Relaxed surfaces of AlSi5B23 (P1)

Miller indices refer to the conventional cell with roughly a = 6.3 Å, b = 6.3 Å, c = 8.3 Å, alpha = 89.0°, beta = 89.9°, gamma = 120.7°. A slab's termination, or an adsorbate's site, needn't be the most stable one. Unless it was free, the lattice is the bulk crystal's, which may come from another functional.

A (1-10) slab (4 Al, 92 B and 20 Si atoms), relaxed in r2SCAN+rVV10 with the first 38 atoms held:
116
Lattice="6.2179 0 0 -0.3106 16.6759 0 0 0 24.845" pbc="T T F"
B 2.099 2.733 10.545
B 4.012 2.752 10.519
B 1.944 11.071 10.545
B 3.857 11.09 10.519
B 0.943 1.429 10.554
B 5.25 1.403 10.561
B 5.095 9.741 10.561
B 0.788 9.767 10.554
B 1.635 4.409 10.942
B 4.492 4.436 10.938
B 1.479 12.747 10.942
B 4.337 12.774 10.938
B 1.256 8.131 10.995
B 4.582 8.074 10.957
B 4.427 16.412 10.957
B 1.101 16.469 10.995
B 3.046 5.464 11.194
B 6.004 7.079 11.213
B 2.891 13.802 11.194
B 5.848 15.417 11.213
B 3.054 3.68 11.739
B 2.898 12.018 11.739
B 6.178 0.467 11.759
B 6.023 8.805 11.759
Si -0.001 5.13 11.899
Si 2.924 7.428 11.879
Si -0.156 13.468 11.899
Si 2.769 15.765 11.879
Al 5.211 2.835 12.423
Al 5.056 11.173 12.423
Si 3.037 3.189 13.746
Si 2.881 11.527 13.746
Si 6.172 0.812 13.753
B 2.846 7.951 13.816
Si 6.017 9.15 13.753
B 2.691 16.289 13.816
B 0.007 4.519 13.87
B -0.148 12.857 13.87
Al 2.018 11.517 6.972
Si 2.865 9.361 8.113
Si -0.152 11.554 8.224
Si 3.061 0.986 8.313
Si -0.011 3.213 8.315
B 2.952 12.802 8.41
B 3.13 4.477 8.625
B 5.949 8.093 8.611
B 5.8 16.383 8.6
B 6.152 1.331 8.997
B 3.106 2.855 8.974
B 6.003 9.718 9.015
B 1.243 8.745 9.145
B 2.941 11.156 9.06
B 4.691 0.293 9.225
B 1.37 0.363 9.161
B 1.677 3.84 9.195
B 4.565 3.895 9.221
B 4.505 8.689 9.18
B 4.391 12.219 9.197
B 1.502 12.152 9.259
Si 0.886 6.806 9.509
Si 0.736 15.098 9.519
B 2.221 5.442 9.613
B 4.015 5.572 9.614
B 5 6.981 9.591
B 2.087 13.739 9.582
B 3.853 13.877 9.574
B 4.852 15.281 9.605
B 3.061 1.285 14.404
B -0.022 2.81 14.415
B 2.898 9.616 14.456
B -0.174 11.148 14.477
B 4.471 0.338 14.648
B 1.405 3.851 14.628
B 1.633 0.275 14.653
B 4.761 3.773 14.674
B 1.472 8.588 14.688
B 4.328 8.639 14.658
B 4.586 12.13 14.668
B 1.257 12.193 14.708
Si 3.934 6.691 14.975
B 5.317 5.354 15.102
B 0.894 5.497 15.062
B 1.879 6.896 15.057
B 5.121 13.742 15.057
B 0.729 13.874 15.09
Si 3.764 15.111 15.05
B 1.711 15.292 15.088
B 2.126 1.415 15.933
B 0.932 2.688 15.912
B 4.027 1.416 15.967
B 5.224 2.664 15.971
B 1.957 9.709 16.028
B 3.874 9.71 16.022
B 0.802 11.025 16.033
B 5.013 11.016 16.007
B 1.436 4.344 16.307
B 1.493 8.009 16.43
B 1.226 12.733 16.433
B 4.519 12.715 16.416
B 1.337 16.454 16.405
B 4.762 4.286 16.46
B 4.359 8.03 16.475
B -0.25 13.731 16.636
B 4.115 16.506 16.554
B -0.019 5.257 16.66
B 2.896 6.946 16.737
B 2.713 15.467 16.79
B 5.991 12.049 16.946
B 2.921 8.653 17.004
Si 6.055 7.193 17.082
Si 5.86 15.707 17.051
B 2.978 0.63 17.233
B 0.05 3.529 17.155
Si 2.855 13.49 17.301
Si 3.063 4.904 17.389
Al 1.903 2.669 18.1

A (1-10) slab (2 Al, 46 B and 10 Si atoms), relaxed in r2SCAN+rVV10 with the first 19 atoms held:
58
Lattice="6.2179 0 0 -0.1553 8.3379 0 0 0 24.3214" pbc="T T F"
B 2.099 2.733 10.545
B 4.012 2.752 10.519
B 0.943 1.429 10.554
B 5.25 1.403 10.561
B 1.635 4.409 10.942
B 4.492 4.436 10.938
B 1.256 8.131 10.995
B 4.582 8.074 10.957
B 3.046 5.464 11.194
B 6.004 7.079 11.213
B 3.054 3.68 11.739
B 6.178 0.467 11.759
Si -0.001 5.13 11.899
Si 2.924 7.428 11.879
Al 5.211 2.835 12.423
Si 3.037 3.189 13.746
Si 6.172 0.812 13.753
B 2.846 7.951 13.816
B 0.007 4.519 13.87
Al 2.176 3.178 6.972
Si 3.021 1.023 8.125
Si 0.003 3.211 8.227
B 3.107 4.466 8.41
B 5.953 8.084 8.636
B 6.16 1.375 9.017
B 3.096 2.823 9.06
B 4.661 0.345 9.184
B 1.4 0.397 9.151
B 4.548 3.884 9.197
B 1.658 3.815 9.258
Si 0.903 6.781 9.514
B 2.24 5.403 9.582
B 4.007 5.544 9.571
B 4.994 6.962 9.586
B 3.046 1.286 14.436
B -0.011 2.804 14.457
B 4.48 0.334 14.641
B 4.752 3.78 14.649
B 1.623 0.265 14.682
B 1.414 3.848 14.695
B 5.292 5.385 15.034
Si 3.947 6.739 14.956
B 0.89 5.52 15.074
B 1.875 6.922 15.061
B 2.107 1.389 16.008
B 4.031 1.396 15.998
B 0.953 2.684 16.013
B 5.181 2.676 15.984
B 1.383 4.381 16.419
B 4.689 4.361 16.392
B 1.484 8.047 16.435
B 4.37 8.083 16.455
B -0.089 5.375 16.613
B 2.912 7.043 16.697
B -0.067 3.704 16.929
B 3.08 0.363 16.986
Si 6.04 7.296 17.217
Si 3.03 5.105 17.294

A (1-11) slab (3 Al, 69 B and 15 Si atoms), relaxed in r2SCAN+rVV10 with the first 32 atoms held:
87
Lattice="6.2179 0 0 2.9647 10.0092 0 0 0 27.4834" pbc="T T F"
B 2.218 4.832 11.423
B 4.013 4.941 11.51
B 5.966 7.666 11.768
B 1.635 3.244 11.977
B 4.492 3.27 11.989
Si 7.084 6.038 12.082
B 3.054 2.199 12.248
B 5.019 6.118 12.261
Al 5.211 1.117 12.359
Si 2.919 8.705 12.37
B 3.046 3.991 12.764
B 4.59 7.724 12.856
B 7.443 7.806 12.874
Si 6.217 3.327 13.173
B 6.019 8.72 13.22
Si 3.037 0.692 13.661
B 6.004 5.334 13.661
B 4.582 6.308 13.99
B 7.474 6.335 14.053
B 9.161 9.988 14.051
Si 2.924 5.263 14.41
B 6.225 1.739 14.491
B 5.095 7.92 14.568
B 7.006 7.946 14.576
B 1.408 0.735 14.824
B 4.759 0.684 14.775
B 6.023 6.482 15.06
B 8.162 9.044 15.281
B 3.857 9.074 15.269
B 5.316 1.809 15.973
B 0.893 1.918 16.061
B 2.846 4.644 16.319
B 7.472 7.738 7.279
Si 4.121 8.916 7.299
B 7.64 6.167 7.383
B 6.166 0.524 7.493
Al 2.127 4.156 7.658
B 6.298 5.205 7.704
B 8.135 9.18 7.707
Si 3.042 1.913 7.781
B 4.903 5.953 7.878
B 1.433 0.812 8.256
B 4.701 0.812 8.273
B 6.335 6.812 8.368
Si 3.13 6.34 8.634
B 6.186 1.741 8.674
B 2.926 8.374 9.022
Si 6.176 3.706 9.116
B 4.412 9.34 9.375
B 7.699 9.375 9.443
B 3.102 2.97 9.531
Si 6.07 8.296 9.835
B 0.98 0.941 10.003
B 5.273 0.944 10.022
B 3.11 4.747 9.952
B 1.665 3.691 10.234
B 4.528 3.753 10.269
B 2.958 9.492 10.448
B 2.111 2.046 10.741
B 4.023 2.092 10.742
B 4.724 0.224 16.537
B 1.381 0.261 16.541
Si 3.973 3.027 16.623
B 1.9 3.094 16.803
B 2.899 9.188 16.809
Si 6.024 5.64 16.876
Al 4.997 8.155 16.89
B 6.147 0.957 17.287
B 1.469 4.708 17.382
B 4.32 4.805 17.408
B 2.885 5.733 17.747
Si 3.097 0.34 17.764
B 2.893 2.328 18.222
Si 2.852 7.717 18.287
B 6.016 7.04 18.358
B 1.464 3.308 18.562
B 4.369 3.323 18.625
Si 6.039 2.226 18.876
B 6.014 8.735 18.955
B 1.917 4.995 19.121
B 3.882 5.008 19.139
B 4.608 7.739 19.236
B 7.357 7.754 19.225
B 2.909 3.61 19.366
B 6.887 6.099 19.644
B 5.116 6.105 19.664
B 5.981 7.487 20.146

A (101) slab (3 Al, 69 B and 15 Si atoms), relaxed in r2SCAN+rVV10 with the first 31 atoms held:
87
Lattice="6.28 0 0 -2.9253 9.8853 0 0 0 27.3897" pbc="T T F"
B 1.577 1.33 11.306
Si 0.125 7.64 11.522
Si 3.201 6.764 11.701
Si 0.063 4.344 12.263
B 3.107 3.454 12.615
B 1.773 9.679 12.76
B 3.211 5.205 12.961
B 2.68 8.191 13.127
B 0.895 8.195 13.2
Si 1.558 0.892 13.26
B 4.613 4.12 13.291
B 1.712 4.278 13.389
B 0.294 9.705 13.807
B 3.172 9.837 13.854
B 4.043 2.537 14.006
B 2.201 2.674 13.987
B 4.595 0.891 14.162
B 4.143 5.448 14.427
B 2.265 5.587 14.436
B 1.791 7.241 14.437
B 0.303 8.193 14.837
B 3.179 8.319 14.843
B 4.67 3.815 15.036
B 1.63 3.951 15.112
Si -1.42 7.173 15.335
B 3.093 2.87 15.453
B 0.817 9.81 15.482
Al -1.443 9.72 15.601
B 2.591 9.86 15.566
B 1.719 8.309 15.868
Si 3.192 4.734 16.084
Si 6.041 0.001 7.044
Si 0.944 9.805 7.758
Si 3.267 7.808 7.952
B 0.127 6.391 8.249
B 1.614 2.546 8.412
B 0.214 8.082 8.408
B 0.77 1.069 8.516
B 2.6 1.219 8.613
Si 4.756 3.776 8.621
B 1.619 7.004 8.764
B -1.304 7.216 8.752
B 0.104 2.649 9.159
B 3.042 2.882 9.278
B 0.994 5.421 9.445
B -0.879 5.567 9.378
B 1.503 3.769 9.592
B 1.681 0.255 9.882
B 1.116 8.367 9.884
B -0.777 8.49 9.87
B 0.171 1.161 10.239
B 3.062 1.364 10.332
B 1.617 6.701 10.501
B -1.442 6.86 10.521
Si 4.738 0.233 10.8
B 0.658 2.787 10.904
B 0.02 5.775 10.883
B 2.424 2.872 11.029
Al 4.665 2.982 10.968
Si -0.012 3.826 16.254
Si 3.166 1.427 16.888
B -0.067 0.537 17.116
B -1.45 6.757 17.311
B 0.021 2.266 17.498
B -0.513 5.292 17.641
B 3.963 5.282 17.771
Si 1.723 7.791 17.755
B 1.423 1.17 17.868
B 4.842 1.351 17.971
B 0.006 6.925 18.267
B 3.378 6.809 18.387
B -2.053 9.487 18.562
B 2.417 9.654 18.555
B -1.471 7.874 18.691
B 5.36 2.747 18.985
B 4.932 4.386 19
B 0.911 2.492 19.066
B 0.068 5.482 19.339
B 3.439 5.29 19.435
Si 1.652 4.313 19.465
B 1.079 0.929 19.642
B 5.454 1.325 19.731
B -0.41 7.113 19.987
B 3.95 6.989 20.054
B 3.255 9.801 20.105
B -1.363 5.644 20.207
Al 1.891 8.083 20.321
